Relaxed structures from a DFT study of S substituting for Ru at the Σ9 (221)[1-10] symmetric tilt grain boundary in CsCl-type RuAl

They can include metastable forms and reference structures, such as a clean host or a free molecule. Learned potentials proposed many of the starting structures, and made any amorphous part.

A slab (Al72Ru71S, net moment 5.5 μB), relaxed in r2SCAN with the first 21 atoms held:
144
Lattice="6.328 6.328 0 -6.328 6.328 0 0 0 36.23" pbc="T T F"
Al -2.109 6.254 15.664
Al 2.109 6.254 15.664
Al 0 12.582 15.664
Ru -4.219 7.867 16.067
Ru 0 7.867 16.067
Ru 4.219 7.867 16.067
Ru -2.109 4.2 17.331
Ru 2.109 4.2 17.331
Al -4.219 5.71 17.33
Al 0 5.71 17.33
Al 4.219 5.71 17.33
Ru 0 10.528 17.331
Al 0 2.807 17.37
Al -2.109 9.135 17.37
Al 2.109 9.135 17.37
Ru -4.219 7.859 18.601
Ru 0 7.859 18.601
Ru 4.219 7.859 18.601
Al -2.109 6.256 18.995
Al 2.109 6.256 18.995
Al 0 12.584 18.995
Ru -0.021 5.011 6.516
Ru 4.236 5.011 6.515
Al 2.108 6.486 6.796
Al -6.231 6.372 6.854
Al -2.21 6.372 6.855
Ru -0.025 7.677 7.27
Ru 4.241 7.677 7.27
Ru -4.22 7.76 7.276
Al 2.107 9.147 7.723
Al 0.009 2.723 7.784
Al -2.121 9.051 7.784
Ru 2.108 4.262 8.026
Ru -2.026 4.173 8.106
Ru -0.087 10.501 8.106
Al -4.22 5.561 8.655
Al 0.001 5.668 8.875
Al 4.215 5.668 8.874
Ru 0.035 0.672 9.292
Ru -2.146 6.999 9.292
Ru 2.108 7.042 9.262
Al 2.108 2.135 9.731
Al -0.013 8.425 9.75
Al 4.229 8.424 9.751
Ru 0.007 3.498 10.221
Ru -2.119 9.826 10.221
Ru 2.108 9.83 10.173
Al -2.111 4.867 10.678
Al 2.109 4.896 10.673
Al 0.001 11.195 10.678
Ru -4.219 6.312 11.167
Ru -0.001 6.322 11.247
Ru 4.219 6.322 11.247
Al 0.005 1.433 11.778
Al -2.115 7.761 11.778
Al 2.109 7.771 11.764
Ru -2.107 2.81 12.238
Ru 2.109 2.815 12.227
Ru -0.003 9.138 12.237
Al 0 4.179 12.693
Al -2.112 10.507 12.693
Al 2.108 10.514 12.667
Ru -2.114 5.629 13.168
Ru 2.108 5.636 13.168
Ru 0.002 11.957 13.168
Al -4.219 7.002 13.621
Al -0.003 7.011 13.659
Al 4.22 7.011 13.658
Ru 0.011 2.107 14.4
Ru -2.119 8.435 14.399
Ru 2.11 8.44 14.398
Al -2.107 3.611 14.676
Al 2.11 3.616 14.673
Al -0.002 9.939 14.676
Ru -4.219 4.898 15.135
Ru 0 4.896 15.142
Ru 4.219 4.896 15.143
Ru -4.218 4.89 19.519
Ru 0.001 4.889 19.518
Ru 4.219 4.892 19.518
Al -2.109 3.606 19.983
Al 2.11 3.607 19.983
Al 0 9.935 19.981
Ru 0.002 2.099 20.28
Ru -2.11 8.426 20.279
Ru 2.11 8.425 20.279
Al -4.219 6.99 21.029
Al -0.001 6.988 21.027
Al 4.219 6.99 21.029
Ru -2.11 5.622 21.491
Ru 2.109 5.624 21.489
Ru 0 11.951 21.487
Al -0.001 4.187 21.977
Al -2.109 10.514 21.971
Al 2.109 10.515 21.979
Ru -2.11 2.798 22.423
Ru 2.106 2.8 22.423
Ru 0.002 9.123 22.419
Al -0.002 1.426 22.896
Al -2.111 7.755 22.896
Al 2.112 7.751 22.905
Ru -4.219 6.323 23.472
Ru -0.003 6.321 23.474
Ru 4.218 6.318 23.475
Al 0.003 11.211 23.945
Al -2.11 4.879 23.962
Al 2.108 4.889 23.959
Ru -0.002 3.504 24.445
Ru -2.109 9.834 24.435
Ru 2.113 9.829 24.45
Al -2.109 2.122 24.922
Al 2.11 2.12 24.919
Al 0.003 8.449 24.91
Ru -0.005 0.684 25.404
Ru -2.107 7.005 25.408
Ru 2.115 7.016 25.422
Al -4.218 5.59 25.949
Al 0.002 5.577 25.964
Al 4.219 5.597 25.972
Ru 2.12 4.212 26.443
Ru 0.004 10.554 26.431
Ru -2.122 4.219 26.481
Al 0.013 2.773 26.905
Al -2.108 9.108 26.893
Al 2.094 9.136 26.931
Ru -4.208 7.687 27.363
Ru 0.013 7.7 27.353
Ru 4.204 7.734 27.386
Al -2.089 6.318 27.909
Al 2.12 6.323 27.914
Al 6.318 6.329 27.893
Ru 0.047 4.868 28.47
Ru 4.224 4.895 28.48
Ru -4.266 4.918 28.563
Al -0.039 9.794 28.825
Al -2.013 3.493 28.902
Al 2.148 3.459 28.872
Ru 0.052 2.082 29.382
Ru -2.081 8.427 29.357
Ru 2.067 8.479 29.414
Al 0.009 7.047 29.728
Al 4.206 7.072 29.738
Al -4.156 7.105 29.763
S -3.496 4.003 30.591

A slab (Al72Ru71S, net moment 5.5 μB), relaxed in r2SCAN with the first 21 atoms held:
144
Lattice="6.328 6.328 0 -6.328 6.328 0 0 0 36.23" pbc="T T F"
Al -2.109 6.254 15.664
Al 2.109 6.254 15.664
Al 0 12.582 15.664
Ru -4.219 7.867 16.067
Ru 0 7.867 16.067
Ru 4.219 7.867 16.067
Ru -2.109 4.2 17.331
Ru 2.109 4.2 17.331
Al -4.219 5.71 17.33
Al 0 5.71 17.33
Al 4.219 5.71 17.33
Ru 0 10.528 17.331
Al 0 2.807 17.37
Al -2.109 9.135 17.37
Al 2.109 9.135 17.37
Ru -4.219 7.859 18.601
Ru 0 7.859 18.601
Ru 4.219 7.859 18.601
Al -2.109 6.256 18.995
Al 2.109 6.256 18.995
Al 0 12.584 18.995
S -4.221 6.546 5.416
Ru -0.048 5.024 6.51
Ru 4.261 5.023 6.508
Al -6.18 6.355 6.749
Al -2.263 6.355 6.75
Al 2.108 6.462 6.822
Ru -0.037 7.655 7.254
Ru 4.252 7.657 7.255
Ru -4.22 7.922 7.285
Al 2.107 9.137 7.718
Al -0.045 2.747 7.782
Al -2.066 9.075 7.782
Ru 2.108 4.212 8.029
Ru -2.056 4.18 8.101
Ru -0.056 10.51 8.101
Al -4.22 5.55 8.724
Al 0.006 5.658 8.871
Al 4.21 5.658 8.87
Ru 0.063 0.674 9.216
Ru -2.175 7.002 9.216
Ru 2.108 7.038 9.27
Al -0.02 8.417 9.737
Al 4.236 8.416 9.738
Al 2.108 2.139 9.822
Ru -0.004 3.499 10.223
Ru -2.108 9.827 10.223
Ru 2.108 9.809 10.189
Al -2.121 4.883 10.671
Al 2.108 4.896 10.677
Al 0.01 11.211 10.671
Ru -4.219 6.304 11.193
Ru -0.006 6.324 11.236
Ru 4.224 6.323 11.235
Al 0.008 1.422 11.752
Al -2.119 7.75 11.752
Al 2.109 7.765 11.775
Ru -2.102 2.809 12.229
Ru 2.108 2.819 12.248
Ru -0.009 9.137 12.229
Al -0.003 4.185 12.693
Al -2.109 10.512 12.693
Al 2.108 10.504 12.673
Ru -2.115 5.63 13.167
Ru 2.108 5.635 13.171
Ru 0.003 11.958 13.167
Al -4.219 7.001 13.632
Al -0.004 7.011 13.653
Al 4.221 7.01 13.652
Ru 0.009 2.107 14.398
Ru -2.117 8.435 14.398
Ru 2.11 8.439 14.401
Al -2.106 3.61 14.671
Al 2.11 3.619 14.685
Al -0.002 9.938 14.671
Ru -4.218 4.895 15.138
Ru -0.002 4.897 15.143
Ru 4.22 4.897 15.143
Ru -4.219 4.89 19.518
Ru 0 4.89 19.518
Ru 4.218 4.89 19.518
Al -2.109 3.608 19.982
Al 2.109 3.607 19.983
Al -0.001 9.936 19.982
Ru -0.001 2.097 20.279
Ru -2.11 8.425 20.279
Ru 2.109 8.425 20.277
Al -4.219 6.988 21.03
Al -0.001 6.988 21.029
Al 4.218 6.988 21.029
Ru -2.11 5.624 21.489
Ru 2.108 5.624 21.489
Ru -0.001 11.952 21.489
Al -0.001 4.188 21.975
Al -2.11 10.516 21.975
Al 2.108 10.516 21.975
Ru -2.11 2.798 22.42
Ru 2.109 2.798 22.42
Ru 0 9.126 22.42
Al -0.001 1.427 22.899
Al -2.11 7.755 22.899
Al 2.108 7.755 22.899
Ru -4.22 6.322 23.477
Ru -0.001 6.321 23.477
Ru 4.217 6.321 23.477
Al -2.11 4.882 23.955
Al 2.109 4.882 23.955
Al -0.001 11.21 23.954
Ru -0.001 3.507 24.443
Ru -2.11 9.835 24.443
Ru 2.109 9.835 24.443
Al -2.11 2.123 24.914
Al 2.109 2.123 24.914
Al 0 8.45 24.914
Ru 0 0.68 25.411
Ru -2.109 7.008 25.411
Ru 2.109 7.008 25.411
Al -4.219 5.586 25.973
Al 0 5.586 25.973
Al 4.218 5.586 25.973
Ru -2.11 4.217 26.448
Ru 2.108 4.217 26.447
Ru -0.001 10.545 26.447
Al -0.001 2.788 26.904
Al -2.11 9.116 26.904
Al 2.108 9.116 26.903
Ru -4.22 7.711 27.359
Ru -0.001 7.711 27.359
Ru 4.218 7.711 27.359
Al -0.001 0 27.902
Al -2.11 6.328 27.902
Al 2.108 6.328 27.901
Ru -4.22 4.895 28.494
Ru -0.001 4.895 28.494
Ru 4.217 4.895 28.494
Al -2.11 3.473 28.87
Al 2.109 3.473 28.87
Al -0.001 9.801 28.87
Ru 0 2.109 29.372
Ru -2.11 8.437 29.372
Ru 2.109 8.437 29.372
Al -4.22 7.091 29.735
Al -0.001 7.091 29.735
Al 4.217 7.091 29.735
